Relaxed structures: Ti3SiC2 on InGaAs2(110)

The contact is strained to fit the semiconductor's face, in one or more orientations, and the learned potential PET-MAD chose the terminations. DFT then relaxed each cell, with the semiconductor's middle held.

A periodic cell with two interfaces (As50C72Ga24In21Si24Ti108), relaxed in r2SCAN:
299
Lattice="0 5.9201 0 -16.6166 0 0 4.7297 0.5039 48.6025" pbc="T T T"
As -14.54 1.363 1.038
As -10.385 1.363 1.038
As -6.231 1.363 1.038
As -2.077 1.363 1.038
Ga -12.462 5.92 1.038
Ga -8.308 5.92 1.038
Ga -4.154 5.92 1.038
Ga 0 5.92 1.038
In -14.54 2.96 3.116
In -10.385 2.96 3.116
In -6.231 2.96 3.116
In -2.077 2.96 3.116
As -12.462 4.557 3.116
As -8.308 4.557 3.116
As -4.154 4.557 3.116
As 0 4.557 3.116
As -14.539 1.363 5.193
As -10.385 1.363 5.193
As -6.231 1.363 5.193
As -2.077 1.363 5.193
Ga -12.462 5.92 5.193
Ga -8.308 5.92 5.193
Ga -4.154 5.92 5.193
Ga 0 5.92 5.193
As -12.505 4.327 7.013
As -8.296 4.394 7.04
As -4.112 4.474 7.081
In -6.184 2.868 7.332
In -10.369 2.794 7.396
In -2.031 2.842 7.425
In -14.744 2.98 7.377
As -0.103 4.662 7.427
Ga -12.158 5.628 8.973
Ga -8.435 5.569 9.136
Ga -3.89 5.731 9.165
As -10.309 1.146 9.526
As -1.958 1.211 9.779
Ga -0.198 5.223 9.935
In -6.153 2.558 10.054
As -15.323 2.695 10.157
As -14.144 0.541 10.304
As -6.131 5.605 10.3
As -3.297 3.714 10.448
As -8.86 3.672 10.601
As -12.098 3.826 10.58
Ti 0.577 0.874 12.279
Ti -13.347 2.391 12.321
Ti -2.282 2.351 12.318
Ti 0.526 3.825 12.309
Ti -2.253 5.298 12.279
Ti -10.527 0.903 12.397
Ti -5.1 0.9 12.419
Ti -5.01 3.865 12.393
Ti -13.289 5.285 12.423
Ti -7.798 5.31 12.434
Ti -7.796 2.382 12.475
Ti -10.515 3.845 12.524
C -1.275 0.866 13.337
C -12.349 0.889 13.395
C -15.167 2.343 13.416
C -4.077 2.369 13.429
C -1.321 3.834 13.362
C -15.163 5.313 13.408
C -4.082 5.343 13.422
C -6.833 0.881 13.499
C -9.625 2.345 13.53
C -6.87 3.858 13.498
C -9.626 5.356 13.501
C -12.403 3.82 13.554
Ti -14.261 0.877 14.73
Ti -3.158 0.879 14.714
Ti -0.395 2.355 14.691
Ti -14.252 3.826 14.741
Ti -3.159 3.849 14.721
Ti -0.396 5.319 14.688
Ti -8.702 0.882 14.811
Ti -11.496 2.358 14.787
Ti -5.93 2.372 14.789
Ti -8.704 3.849 14.826
Ti -11.489 5.32 14.792
Ti -5.928 5.322 14.786
C -5.005 0.886 16.034
C 0.509 0.877 15.979
C -13.347 2.355 16.029
C -2.239 2.362 15.982
C -5.006 3.845 16.035
C 0.511 3.834 15.981
C -13.346 5.318 16.024
C -2.239 5.322 15.982
C -10.572 0.879 16.07
C -7.783 2.364 16.069
C -10.575 3.84 16.072
C -7.784 5.324 16.069
Ti -12.426 0.875 17.133
Ti -1.315 0.88 17.078
Ti -4.066 2.365 17.116
Ti 1.426 2.355 17.108
Ti -1.316 3.842 17.088
Ti -4.07 5.321 17.117
Ti 1.431 5.317 17.099
Ti -6.854 0.882 17.15
Ti -9.642 2.361 17.163
Ti -12.427 3.837 17.151
Ti -6.851 3.842 17.16
Ti -9.641 5.322 17.168
Si -14.233 0.862 19.169
Si -8.649 0.882 19.193
Si -3.093 0.874 19.163
Si -11.452 2.337 19.188
Si -5.858 2.347 19.183
Si -0.349 2.352 19.16
Si -8.652 3.839 19.194
Si -3.083 3.848 19.166
Si -14.232 3.85 19.166
Si -11.45 5.339 19.191
Si -5.86 5.331 19.185
Si -0.347 5.325 19.159
Ti -12.429 0.877 21.217
Ti -6.874 0.878 21.219
Ti -1.335 0.877 21.214
Ti -9.653 2.359 21.217
Ti -4.101 2.358 21.211
Ti 1.423 2.357 21.209
Ti -12.429 3.839 21.212
Ti -6.875 3.838 21.214
Ti -1.335 3.838 21.212
Ti -9.654 5.318 21.216
Ti -4.101 5.318 21.213
Ti 1.424 5.317 21.212
C -10.58 0.878 22.321
C -5.029 0.877 22.32
C 0.5 0.878 22.323
C -13.352 2.359 22.319
C -7.804 2.358 22.32
C -2.26 2.357 22.32
C -10.58 3.838 22.318
C -5.03 3.837 22.317
C 0.5 3.837 22.321
C -13.352 5.316 22.322
C -7.804 5.317 22.319
C -2.261 5.317 22.323
Ti -14.271 0.877 23.602
Ti -8.723 0.877 23.603
Ti -3.181 0.876 23.601
Ti -11.498 2.358 23.6
Ti -5.951 2.357 23.602
Ti -0.418 2.357 23.604
Ti -14.269 3.838 23.603
Ti -8.722 3.837 23.604
Ti -3.18 3.836 23.601
Ti -11.497 5.318 23.602
Ti -5.951 5.316 23.602
Ti -0.417 5.317 23.605
C -12.414 0.877 24.885
C -6.87 0.877 24.887
C -1.336 0.876 24.887
C -9.642 2.358 24.881
C -4.101 2.356 24.883
C 1.431 2.357 24.885
C -12.416 3.838 24.886
C -6.871 3.837 24.884
C -1.337 3.837 24.886
C -9.643 5.317 24.882
C -4.102 5.316 24.882
C 1.431 5.318 24.885
Ti -10.568 0.878 25.986
Ti -5.025 0.875 25.988
Ti 0.504 0.877 25.994
Ti -13.341 2.357 25.988
Ti -7.796 2.357 25.992
Ti -2.262 2.355 25.996
Ti -10.568 3.837 25.988
Ti -5.026 3.835 25.987
Ti 0.503 3.837 25.993
Ti -13.34 5.318 25.991
Ti -7.797 5.316 25.993
Ti -2.263 5.315 25.996
Si -8.791 0.887 28.027
Si -3.252 0.87 28.033
Si 2.272 0.88 28.03
Si -11.565 2.353 28.025
Si -5.997 2.357 28.033
Si -0.479 2.361 28.033
Si -8.793 3.829 28.03
Si -3.242 3.832 28.035
Si 2.285 3.838 28.03
Si -11.551 5.326 28.028
Si -6.003 5.306 28.03
Si -0.49 5.315 28.032
Ti -10.575 0.885 30.071
Ti -5.032 0.871 30.085
Ti 0.496 0.877 30.08
Ti -13.351 2.36 30.068
Ti -7.8 2.355 30.072
Ti -2.271 2.352 30.074
Ti -10.575 3.841 30.072
Ti -5.031 3.834 30.09
Ti 0.498 3.838 30.082
Ti -13.347 5.324 30.067
Ti -7.798 5.32 30.07
Ti -2.278 5.312 30.078
C -12.418 0.882 31.17
C -6.873 0.875 31.184
C -1.341 0.872 31.183
C -4.109 2.347 31.19
C -9.641 2.364 31.174
C 1.431 2.359 31.18
C -12.416 3.845 31.17
C -6.872 3.835 31.179
C -1.34 3.83 31.183
C -9.646 5.322 31.171
C -4.109 5.311 31.191
C 1.428 5.318 31.183
Ti -8.72 0.879 32.438
Ti 2.354 0.875 32.438
Ti -11.503 2.37 32.444
Ti -8.718 3.846 32.436
Ti 2.357 3.844 32.438
Ti -11.503 5.328 32.447
Ti -3.188 0.872 32.459
Ti -5.955 2.34 32.462
Ti -0.434 2.349 32.466
Ti -3.186 3.822 32.459
Ti -5.963 5.321 32.455
Ti -0.416 5.311 32.454
C 3.272 2.382 33.742
C -10.59 3.848 33.73
C -7.821 5.331 33.746
C -10.572 0.884 33.756
C -5.037 0.863 33.802
C 0.469 0.86 33.756
C -2.253 2.347 33.753
C -7.797 2.364 33.754
C -5.043 3.798 33.771
C 0.474 3.832 33.777
C -2.293 5.306 33.764
C 3.276 5.335 33.75
Ti -1.354 0.847 34.841
Ti -12.454 0.908 34.827
Ti 1.462 2.337 34.779
Ti -9.64 2.373 34.78
Ti -6.84 3.84 34.792
Ti -1.355 3.839 34.829
Ti -12.398 3.865 34.846
Ti -9.637 5.324 34.822
Ti -4.125 5.291 34.803
Ti 1.459 5.318 34.837
Ti -6.948 0.892 34.886
Ti -4.083 2.323 34.89
As 2.318 3.661 36.739
As -5.875 2.477 36.794
As -11.166 2.635 36.847
As -8.939 0.877 36.853
As 2.358 0.964 36.878
As -1.87 2.49 36.929
Ga -0.111 5.714 37.032
Ga -11.396 5.764 37.047
Ga -3.097 6.227 37.017
Ga -6.755 5.321 37.056
In -9.844 3.377 39.157
As -3.617 5.145 39.227
In -5.532 3.274 39.28
As -7.615 4.827 39.328
In -1.608 3.468 39.364
In 2.627 3.741 39.364
As -11.784 5.127 39.399
As 0.394 5.111 39.387
As -9.751 1.856 41.297
As 2.635 1.912 41.268
Ga -7.713 6.345 41.289
Ga -3.583 0.443 41.354
Ga -11.856 0.592 41.388
Ga 0.525 0.574 41.386
As -5.626 1.776 41.376
As -1.568 1.847 41.373
In -9.81 3.464 43.41
In -5.656 3.464 43.41
In -1.501 3.464 43.41
In 2.653 3.464 43.41
As -11.887 5.061 43.41
As -7.733 5.061 43.41
As -3.579 5.061 43.41
As 0.576 5.061 43.41
Ga -11.887 0.504 45.487
Ga -7.733 0.504 45.487
Ga -3.579 0.504 45.487
Ga 0.576 0.504 45.487
As -9.81 1.867 45.487
As -5.656 1.867 45.487
As -1.501 1.867 45.487
As 2.653 1.867 45.487
In -9.81 3.464 47.564
In -5.656 3.464 47.564
In -1.501 3.464 47.564
In 2.653 3.464 47.564
As -11.887 5.061 47.564
As -7.733 5.061 47.564
As -3.579 5.061 47.564
As 0.576 5.061 47.564
